Relaxed structures from a DFT study of an ordered monolayer of the alkene C14H25F3 (Si-H* + R-CH=CH2 → Si-CH2CH2R*, R = 12,12,12-trifluorododecyl) on Si(111), with one H on each top Si atom

They can include metastable forms, forms that only their symmetry keeps from distorting, and reference structures, such as a clean host or a free molecule. Many lattices were held, and may come from another functional. Learned potentials proposed many of the starting structures, and made any amorphous part.

A slab (28 C, 6 F, 58 H and 24 Si atoms), relaxed in rev-vdW-DF2 with the first 12 atoms held:
116
Lattice="-3.8437 6.6574 0 -5.7655 -3.3287 0 0 0 48" pbc="T T F"
H -3.844 -2.219 1
H -5.766 1.11 1
H -1.922 1.11 1
H -3.844 4.438 1
Si -3.844 -2.219 2.496
Si -5.766 1.11 2.496
Si -1.922 1.11 2.496
Si -3.844 4.438 2.496
Si -3.844 0 3.28
Si 0 0 3.28
Si -5.766 3.329 3.28
Si -1.922 3.329 3.28
Si -7.686 0.002 5.639
Si -3.847 0.002 5.64
Si -5.765 3.33 5.634
Si -3.846 6.653 5.64
Si -5.767 -1.114 6.434
Si -1.927 -1.112 6.434
Si -7.681 2.224 6.435
Si -3.842 2.226 6.435
Si -5.753 -1.122 8.793
Si -1.933 -1.082 8.792
Si -3.827 2.242 8.795
Si -7.665 2.251 8.794
Si -5.746 1.104 9.54
Si -3.833 4.477 9.544
Si -3.834 -2.199 9.625
Si -1.92 1.13 9.595
H -5.73 1.062 11.05
H -3.808 4.497 11.056
C -3.991 -2.303 11.534
C -2.043 0.897 11.487
H -3.043 0.443 11.642
H -1.318 0.101 11.736
H -6.037 3.125 11.673
H -8.678 3.653 11.691
H -4.331 -1.332 11.937
H -2.632 2.859 12.211
C -6.604 3.837 12.299
H -6.662 -0.785 12.352
C -1.893 2.074 12.458
H -5.908 4.672 12.504
H -7.766 2.383 13.387
H -5.354 1.708 13.511
C -6.972 3.126 13.606
H -0.619 0.035 13.655
H -3.053 1.028 13.936
C -2.107 1.601 13.904
C -5.797 2.398 14.258
H -7.418 3.849 14.317
C -0.974 0.723 14.445
H -4.997 3.119 14.52
H -2.255 2.467 14.575
H -5.869 -1.972 14.702
H -4.728 0.044 15.236
H -7.078 0.966 15.238
H -3.741 5.001 15.338
H -2.252 -0.75 15.366
C -6.205 1.596 15.496
C -1.385 -0.121 15.651
C -5.097 0.701 16.049
C -4.11 5.635 16.169
H -6.559 2.284 16.289
H -4.23 1.32 16.351
H -1.744 0.534 16.469
H -9.011 2.926 16.479
H -4.065 -1.723 16.927
H -6.411 -0.78 16.919
H -3.058 3.199 17.025
H -5.405 4.125 17.013
C -5.54 -0.169 17.226
C -4.543 4.743 17.33
C -4.439 -1.088 17.755
C -3.433 3.834 17.852
H -5.905 0.477 18.049
H -3.573 -0.478 18.077
H -2.571 4.45 18.172
H -4.919 5.375 18.16
H -5.751 -2.595 18.586
H -7.256 3.123 18.646
H -4.741 2.327 18.685
H -2.401 1.393 18.754
C -4.894 -1.975 18.913
C -3.885 2.949 19.012
C -7.636 3.773 19.459
C -2.786 2.043 19.564
H -5.28 -1.34 19.732
H -4.275 3.587 19.828
H -6.773 4.389 19.776
H -1.925 2.658 19.886
H -8.961 2.29 20.316
H -4.12 0.563 20.405
H -6.645 1.32 20.405
H -1.806 -0.408 20.528
C -8.101 2.91 20.632
C -3.264 1.182 20.732
C -6.999 2.01 21.193
C -2.172 0.283 21.31
H -8.484 3.563 21.439
H -3.659 1.836 21.533
H -6.133 2.627 21.483
H -1.31 0.898 21.615
H -2.526 3.844 22.126
H -3.486 -1.206 22.222
F -5.82 -0.49 22.167
F -4.848 4.448 22.258
C -7.484 1.21 22.404
C -2.674 -0.52 22.512
C -6.409 0.394 23.057
H -7.889 1.88 23.18
C -5.451 5.305 23.161
H -3.077 0.147 23.291
F -5.393 1.161 23.561
F -4.443 6.062 23.698
F -6.884 -0.366 24.085
F -5.937 4.519 24.165

A slab (28 C, 6 F, 58 H and 24 Si atoms), relaxed in rev-vdW-DF2 with the first 12 atoms held:
116
Lattice="7.6873 0 0 3.8437 6.6574 0 0 0 48" pbc="T T F"
H 1.922 1.11 1
H 5.766 1.11 1
H 3.844 4.438 1
H 7.687 4.438 1
Si 1.922 1.11 2.496
Si 5.766 1.11 2.496
Si 3.844 4.438 2.496
Si 7.687 4.438 2.496
Si 0 0 3.28
Si 3.844 0 3.28
Si 1.922 3.329 3.28
Si 5.766 3.329 3.28
Si 3.856 0.003 5.65
Si 1.934 3.331 5.638
Si 5.753 3.325 5.628
Si 11.522 6.65 5.628
Si 7.686 2.221 6.374
Si 5.763 5.548 6.394
Si 3.844 2.22 6.47
Si 9.615 5.54 6.471
Si 7.684 2.226 8.705
Si 5.707 5.524 8.733
Si 3.843 2.229 8.85
Si 9.603 5.564 8.851
Si 1.885 1.09 9.499
Si 7.64 4.431 9.498
Si 5.81 1.143 9.587
Si 3.826 4.444 9.672
H 1.757 1.064 11.003
H 7.547 4.337 11.001
C 5.959 1.141 11.495
C 4.295 4.533 11.545
H 3.822 0.844 11.636
H 4.922 5.444 11.616
H 5.009 3.696 11.651
H 6.902 0.634 11.772
H 8.603 6.033 11.793
H 6.059 2.177 11.865
C 4.742 0.438 12.096
H 9.167 3.555 12.21
H 2.776 2.436 12.644
C 3.349 4.536 12.753
H 10.503 5.497 12.8
C 2.325 3.408 12.909
H 2.445 0.109 13.494
C 4.566 0.498 13.611
H 7.282 5.316 13.629
H 3.998 4.522 13.651
H 4.466 1.551 13.943
C 7.174 6.35 14.016
H 5.463 0.101 14.122
H 7.413 2.868 14.071
H 8.464 1.458 14.248
C 9.507 3.365 14.358
C 8.288 2.482 14.632
H 9.271 4.397 14.685
H 2.655 3.037 15.009
H 4.78 5.917 15.324
H 5.77 4.456 15.411
C 6.898 6.295 15.513
C 5.653 5.472 15.839
H 2.936 0.665 15.91
H 5.834 2.038 15.981
H 7.774 5.866 16.036
H 6.824 0.579 16.088
C 7.961 2.424 16.128
C 6.719 1.607 16.488
H 7.837 3.457 16.511
H 8.835 2.011 16.67
H 3.231 4.983 17.088
H 4.215 3.519 17.182
C 5.349 5.356 17.33
C 4.094 4.531 17.616
H 5.232 6.369 17.763
H 4.329 1.177 17.89
H 6.216 4.903 17.85
C 6.462 1.54 17.995
H 9.15 6.366 17.975
C 5.218 0.736 18.38
H 6.368 2.569 18.395
H 7.348 1.104 18.497
H 2.617 2.584 18.941
H 9.335 4.059 18.864
C 3.771 4.408 19.104
C 2.508 3.593 19.384
H 3.658 5.42 19.541
H 4.63 3.946 19.63
H 2.856 0.327 19.834
C 4.994 0.671 19.891
H 7.665 5.507 19.889
H 4.919 1.698 20.295
C 7.598 6.534 20.301
H 5.885 0.229 20.374
H 1.005 1.662 20.716
H 7.748 3.155 20.676
C 2.198 3.466 20.875
C 8.612 2.669 21.166
H 9.796 4.476 21.319
H 3.056 2.992 21.389
H 5.239 6.162 21.743
H 6.17 4.657 21.766
C 7.398 6.459 21.818
H 3.502 0.821 22.238
C 6.13 5.68 22.174
H 8.279 5.987 22.288
F 7.094 0.521 22.534
F 5.977 2.41 22.539
C 8.368 2.551 22.671
C 7.112 1.806 23.04
H 8.294 3.545 23.135
H 1.515 2.031 23.164
C 5.875 5.543 23.656
F 4.719 4.861 23.905
F 1.924 0.098 24.287
F 6.881 4.874 24.303
F 6.94 1.701 24.379

A slab (28 C, 6 F, 58 H and 24 Si atoms), relaxed in rev-vdW-DF2 with the first 12 atoms held:
116
Lattice="-3.8437 6.6574 0 -5.7655 -3.3287 0 0 0 48" pbc="T T F"
H -3.844 -2.219 1
H -5.766 1.11 1
H -1.922 1.11 1
H -3.844 4.438 1
Si -3.844 -2.219 2.496
Si -5.766 1.11 2.496
Si -1.922 1.11 2.496
Si -3.844 4.438 2.496
Si -3.844 0 3.28
Si 0 0 3.28
Si -5.766 3.329 3.28
Si -1.922 3.329 3.28
Si -7.682 0.004 5.632
Si -3.836 0.002 5.634
Si -5.772 3.327 5.642
Si -3.847 6.651 5.642
Si -5.756 -1.107 6.414
Si -7.692 2.216 6.45
Si -3.836 2.227 6.417
Si -5.769 5.543 6.45
Si -5.741 -1.103 8.764
Si -7.708 2.219 8.816
Si -3.824 2.239 8.768
Si -5.774 5.526 8.816
Si -5.738 1.124 9.521
Si -1.896 1.121 9.518
Si -3.865 -2.227 9.621
Si -3.857 4.425 9.628
H -5.647 1.132 11.027
H -1.846 1.188 11.024
C -7.785 4.347 11.539
C -3.959 4.437 11.544
H -4.981 -2.553 11.833
H -2.529 -0.693 11.763
H -7.571 1.08 11.756
H -7.169 3.476 11.839
H -4.208 5.478 11.823
H -4.827 3.822 11.85
H -4.179 -0.238 12.163
H -2.576 2.906 12.241
C -3.442 -1.056 12.264
C -2.687 4.005 12.283
H -1.405 0.055 13.641
H -6.247 1.485 13.615
C -3.096 -1.277 13.738
C -2.607 4.485 13.736
H -8.656 2.227 13.774
H -6.356 4.441 13.83
H -4.016 -1.427 14.336
H -6.681 -0.07 14.338
C -2.263 -0.131 14.318
H -2.855 0.806 14.321
C -6.963 1.002 14.312
H -3.345 3.948 14.365
H -5.641 -2.673 15.447
H -4.703 2.12 15.414
C -1.727 -0.417 15.719
C -6.785 1.622 15.697
H -7.148 2.668 15.674
H -5.108 5.233 15.726
H -4.966 0.563 16.213
C -0.691 0.599 16.195
C -5.332 1.608 16.171
H -1.143 1.609 16.232
H -2.565 -0.46 16.441
H -7.422 1.093 16.433
H -3.036 2.745 17.212
H -3.955 -2.108 17.25
C -5.123 2.28 17.528
H -5.485 3.326 17.475
H -3.534 5.878 17.522
C -5.862 -3.077 17.558
C -4.759 -2.123 18.011
C -3.667 2.27 17.99
H -5.158 -1.09 18.058
H -3.314 1.223 18.069
H -0.902 0.237 18.318
H -5.752 1.778 18.29
H -7.092 -0.002 19.044
H -6.088 5.113 19.109
H -3.76 4.042 19.226
C -3.448 2.983 19.323
H -7.617 3.121 19.311
C -8.014 4.154 19.367
C -2.004 2.922 19.822
C -3.065 -1.566 19.852
H -3.459 -0.532 19.909
H -1.711 1.863 19.962
H -4.98 -2.529 20.123
H -4.112 2.538 20.09
H -5.423 0.66 20.993
H -7.801 1.422 20.982
C -7.565 0.352 21.132
H -4.442 5.687 21.112
H -5.934 3.665 21.151
C -6.366 4.683 21.219
C -6.151 0.219 21.699
H -5.89 -0.849 21.804
H -1.904 0.004 21.82
C -5.32 5.645 21.78
H -2.52 3.308 21.88
H -7.205 4.618 21.931
F -3.744 1.517 22.766
H -6.35 1.96 23
C -6.035 0.906 23.062
F -8.603 3.136 23.101
H -4.341 4.265 23.167
C -4.881 5.227 23.186
C -4.64 0.897 23.618
F -4.156 -0.369 23.818
H -6.684 0.413 23.805
H -5.755 5.106 23.846
C -3.978 6.232 23.845
F -0.738 0.795 24.005
F -4.549 1.553 24.81
F -3.557 5.829 25.077

A slab (28 C, 6 F, 60 H and 30 Si atoms), relaxed in rev-vdW-DF2 with the first 15 atoms held:
124
Lattice="-7.6874 6.6574 0 -5.7655 -3.3287 0 0 0 48" pbc="T T F"
H -3.844 -2.219 1
H -9.609 1.11 1
H -5.766 1.11 1
H -1.922 1.11 1
H -7.687 4.438 1
Si -3.844 -2.219 2.496
Si -9.609 1.11 2.496
Si -5.766 1.11 2.496
Si -1.922 1.11 2.496
Si -7.687 4.438 2.496
Si -7.687 0 3.28
Si -3.844 0 3.28
Si 0 0 3.28
Si -9.609 3.329 3.28
Si -5.766 3.329 3.28
Si -5.765 -3.327 5.636
Si -7.686 -0.003 5.634
Si -3.843 -0.006 5.639
Si -9.616 3.323 5.636
Si -5.763 3.331 5.636
Si -5.768 -1.109 6.44
Si -11.539 2.218 6.446
Si -7.685 2.22 6.412
Si -3.841 2.215 6.427
Si -9.601 5.541 6.422
Si -5.789 -1.103 8.804
Si -11.557 2.22 8.813
Si -7.689 2.247 8.761
Si -3.837 2.22 8.783
Si -9.591 5.553 8.773
Si -3.838 -2.194 9.541
Si -9.6 1.121 9.523
Si -5.77 1.131 9.545
Si -1.937 1.097 9.588
Si -7.703 4.43 9.636
H -9.562 1.118 11.03
H -3.811 -2.151 11.052
H -5.755 1.161 11.058
C -1.884 0.938 11.487
H -11.552 2.071 11.563
C -7.633 4.251 11.559
H -0.855 0.59 11.702
H -7.353 3.194 11.736
H -7.598 -0.228 11.849
H -2.55 0.105 11.785
H -8.648 4.368 11.98
C -7.964 -1.15 12.338
C -6.612 5.167 12.258
H -3.295 2.293 12.418
H -12.837 2.815 12.496
H -5.326 -1.331 12.861
H -9.792 2.052 13.066
H -5.68 3.535 13.33
C -5.972 4.587 13.523
H -5.738 0.209 13.62
C -7.324 -1.263 13.728
C -5.838 -0.889 13.739
C -10.49 2.048 13.927
H -1.676 1.028 14.09
H -10.757 3.109 14.101
H -3.121 -1.111 14.222
H -7.769 1.868 14.394
H -6.702 4.555 14.353
H -7.857 -0.623 14.453
H -5.124 -2.45 15.049
C -5.125 -1.342 15.011
C -3.692 -0.829 15.131
H -3.703 0.279 15.149
H -9.685 0.389 15.054
C -9.757 1.49 15.146
C -8.355 2.075 15.313
H -8.422 3.179 15.381
H -8.647 5.602 15.626
H -5.616 1.835 15.719
H -5.703 -1.013 15.897
H -10.35 1.674 16.063
H -10.629 4.195 16.334
C -2.971 -1.356 16.371
C -1.55 -0.82 16.535
H -7.576 0.427 16.479
C -7.602 1.533 16.527
H -1.577 0.286 16.596
C -6.175 2.066 16.648
H -6.202 3.171 16.715
H -3.408 1.84 17.129
H -6.502 5.577 17.058
H -3.563 -1.102 17.272
H -8.161 1.779 17.451
H -8.49 4.172 17.699
H -5.37 0.4 17.773
C -8.526 5.277 17.764
C -5.426 1.503 17.854
C -4.016 2.067 18.027
H -12.902 3.594 18.009
C -7.109 5.818 17.953
H -4.067 3.172 18.084
H -7.043 -1.468 18.628
H -10.125 2.205 18.617
H -9.126 5.501 18.668
H -6.007 1.706 18.773
H -6.388 4.158 19.139
H -3.261 0.42 19.208
C -6.431 5.261 19.204
C -3.319 1.522 19.273
C -10.795 2.487 19.449
C -7.685 -1.237 19.497
H -10.828 3.589 19.472
H -7.73 -0.137 19.57
F -4.82 -1.384 20.023
F -7.949 2.356 20.149
H -7.064 5.48 20.085
H -3.947 1.732 20.16
H -1.163 0.423 20.687
H -10.093 0.872 20.744
C -7.052 -1.812 20.767
C -10.226 1.967 20.771
C -5.699 -1.231 21.074
C -8.895 2.57 21.127
F -5.751 0.111 21.339
F -8.966 3.929 21.3
H -7.688 -1.618 21.647
H -10.911 2.195 21.605
F -5.108 -1.826 22.155
F -8.38 2.051 22.281

A slab (28 C, 6 F, 60 H and 30 Si atoms), relaxed in rev-vdW-DF2 with the first 15 atoms held:
124
Lattice="-7.6874 6.6574 0 -5.7655 -3.3287 0 0 0 48" pbc="T T F"
H -3.844 -2.219 1
H -9.609 1.11 1
H -5.766 1.11 1
H -1.922 1.11 1
H -7.687 4.438 1
Si -3.844 -2.219 2.496
Si -9.609 1.11 2.496
Si -5.766 1.11 2.496
Si -1.922 1.11 2.496
Si -7.687 4.438 2.496
Si -7.687 0 3.28
Si -3.844 0 3.28
Si 0 0 3.28
Si -9.609 3.329 3.28
Si -5.766 3.329 3.28
Si -7.702 -0.008 5.643
Si -3.84 0.008 5.639
Si -9.614 3.325 5.639
Si -5.763 3.328 5.638
Si -7.685 6.654 5.628
Si -5.762 -1.111 6.402
Si -11.538 2.217 6.44
Si -7.683 2.217 6.415
Si -9.602 5.548 6.423
Si -3.859 2.217 6.477
Si -5.756 -1.088 8.746
Si -11.558 2.222 8.803
Si -7.67 2.224 8.763
Si -9.584 5.552 8.778
Si -3.876 2.221 8.862
Si -3.831 -2.195 9.521
Si -9.604 1.15 9.541
Si -1.904 1.123 9.529
Si -5.802 1.083 9.638
Si -7.699 4.417 9.613
H -3.787 -2.151 11.029
H -1.858 1.122 11.035
H -9.579 1.253 11.048
C -6.019 0.785 11.528
C -7.656 4.311 11.526
H -6.555 -0.182 11.584
H -13.071 3.134 11.609
H -3.902 0.298 11.839
H -6.705 3.793 11.756
H -6.722 1.535 11.936
H -8.464 3.637 11.869
H -4.246 2.814 12.03
C -7.692 5.662 12.266
C -4.747 0.745 12.395
H -8.738 5.944 12.486
C -4.37 2.136 12.895
H -4.192 -2.32 13.219
H -2.233 1.882 13.174
H -4.914 0.083 13.264
H -11.648 1.853 13.341
H -8.574 0.997 13.474
H -5.225 2.541 13.473
C -6.852 5.677 13.55
C -3.116 2.203 13.763
C -12.331 3.764 14.052
H -5.591 -2.374 14.297
C -8.648 0.28 14.316
H -7.342 5.072 14.339
H -2.671 -1.036 14.646
H -6.515 0.091 14.619
H -3.201 1.485 14.601
H -9.539 0.59 14.898
H -7.147 2.529 14.879
H -10.511 3.162 15.054
C -7.407 0.404 15.195
C -11.382 3.819 15.252
C -3.19 -1.425 15.546
H -4.053 -0.75 15.713
C -7.192 1.819 15.73
H -7.481 -0.302 16.045
H -5.047 1.673 15.982
H -1.192 0.431 16.09
H -11.881 3.403 16.149
H -8.075 2.121 16.328
H -5.69 4.096 16.281
C -5.932 1.966 16.581
H -9.079 4.624 16.585
C -9.931 5.316 16.744
C -1.707 0.068 17
C -5.733 3.38 17.125
H -2.557 0.76 17.167
H -9.349 -0.037 17.391
H -5.975 1.252 17.427
H -5.423 -1.419 17.56
H -10.457 4.952 17.65
H -6.621 3.666 17.722
H -10.049 2.345 17.769
C -4.483 3.53 17.992
H -7.591 6.11 18.031
C -0.752 0.148 18.192
C -5.977 -1.773 18.451
H -6.827 -1.077 18.584
C -10.113 1.601 18.587
H -4.513 2.788 18.81
H -7.974 1.55 18.966
H -1.271 -0.207 19.103
H -4.062 0.135 19.124
H -11.035 1.84 19.15
H -8.788 3.926 19.285
H -4.197 -2.366 19.525
C -8.909 1.762 19.517
C -5.071 -1.704 19.681
C -4.59 -0.287 19.999
C -8.859 3.178 20.093
H -5.463 0.364 20.19
H -8.971 1.027 20.337
F -6.49 3.203 20.419
H -5.612 -2.111 20.556
F -2.58 1.766 20.556
H -9.778 3.391 20.665
H -2.749 -0.857 21.03
C -7.702 3.43 21.023
C -3.661 -0.265 21.216
F -7.681 4.735 21.454
C -3.204 1.118 21.602
F -4.234 1.925 21.992
H -4.159 -0.697 22.099
F -7.736 2.644 22.137
F -2.303 1.092 22.63

A slab (28 C, 6 F, 60 H and 30 Si atoms), relaxed in rev-vdW-DF2 with the first 15 atoms held:
124
Lattice="-7.6874 6.6574 0 -5.7655 -3.3287 0 0 0 48" pbc="T T F"
H -3.844 -2.219 1
H -9.609 1.11 1
H -5.766 1.11 1
H -1.922 1.11 1
H -7.687 4.438 1
Si -3.844 -2.219 2.496
Si -9.609 1.11 2.496
Si -5.766 1.11 2.496
Si -1.922 1.11 2.496
Si -7.687 4.438 2.496
Si -7.687 0 3.28
Si -3.844 0 3.28
Si 0 0 3.28
Si -9.609 3.329 3.28
Si -5.766 3.329 3.28
Si -5.758 -3.323 5.637
Si -7.687 0.002 5.639
Si -3.852 -0.005 5.639
Si -9.607 3.326 5.633
Si -5.766 3.328 5.639
Si -11.524 2.22 6.436
Si -7.688 2.222 6.44
Si -3.84 2.215 6.423
Si -9.602 5.55 6.403
Si -5.775 -1.11 6.455
Si -1.911 -1.094 8.747
Si -5.793 -1.116 8.826
Si -11.508 2.224 8.796
Si -7.7 2.227 8.803
Si -3.826 2.22 8.775
Si -3.823 -2.198 9.527
Si -5.761 1.129 9.55
Si -7.679 4.461 9.544
Si -9.604 1.098 9.6
Si -1.945 1.076 9.626
H -3.759 -2.159 11.031
H -5.764 1.171 11.064
H -7.673 4.507 11.056
C -9.562 0.957 11.505
H -5.963 -1.166 11.603
C -2.016 0.974 11.553
H -8.588 0.488 11.745
H -2.292 -0.058 11.841
H -4.572 3.55 11.801
H -2.859 1.611 11.879
H -8.955 2.977 12.03
H -10.699 2.705 12.132
C -6.481 -1.905 12.242
H -5.781 -2.759 12.321
C -9.718 2.237 12.333
H -5.06 0.132 13.166
H -7.506 -0.522 13.541
C -6.663 -1.236 13.609
C -9.599 1.943 13.83
H -8.263 4.537 13.775
C -5.407 -0.468 14.031
H -8.646 1.409 14.013
H -10.404 1.233 14.108
H -4.583 -1.177 14.251
H -6.953 -1.977 14.379
H -10.548 3.78 14.474
H -4.123 1.906 14.59
C -9.667 3.167 14.744
C -8.418 4.055 14.76
H -7.524 3.424 14.94
H -6.481 1.132 15.001
H -12.791 3.176 15.095
C -5.616 0.474 15.215
C -4.393 1.342 15.505
H -1.693 -0.876 15.641
H -3.521 0.693 15.725
H -9.849 2.822 15.779
C -8.515 5.122 15.853
H -8.843 0.406 16.05
C -7.263 5.977 16.039
H -5.891 -0.102 16.119
H -6.397 5.317 16.245
H -5.458 2.986 16.423
H -3.945 -1.631 16.524
C -4.601 2.323 16.658
H -8.749 4.623 16.814
H -6.343 -2.325 16.957
C -9.137 -0.15 16.959
C -5.49 -2.998 17.179
H -8.278 -0.811 17.192
C -4.238 -2.165 17.447
H -7.871 2.286 17.497
H -4.894 1.767 17.57
H -11.085 3.811 17.682
H -10.226 1.476 17.878
H -2.863 0.235 17.951
C -9.356 0.83 18.109
H -7.687 6.444 18.103
H -5.218 -0.457 18.366
C -8.142 1.71 18.405
C -4.391 -1.159 18.59
H -7.265 1.07 18.629
C -3.109 -0.369 18.845
H -2.268 -1.08 18.965
H -9.635 0.274 19.025
H -6.894 4.142 19.022
H -9.251 3.31 19.342
H -7.545 -1.275 19.358
H -4.677 -1.689 19.514
C -8.383 2.663 19.573
C -7.174 3.535 19.903
H -4.041 1.215 20.006
C -3.172 0.537 20.076
H -6.304 2.896 20.138
H -1 0.704 20.199
C -1.887 1.359 20.207
F -11.707 2.809 20.346
H -8.671 2.08 20.465
H -8.345 5.091 20.887
H -3.326 -0.074 20.983
C -7.466 4.455 21.09
C -6.323 5.372 21.431
C -7.564 -1.148 21.465
F -6.427 -0.374 21.476
F -8.621 -0.287 21.6
F -10.972 1.367 21.831
H -7.694 3.869 21.996
F -12.406 2.922 22.426
F -1.766 1.414 22.592
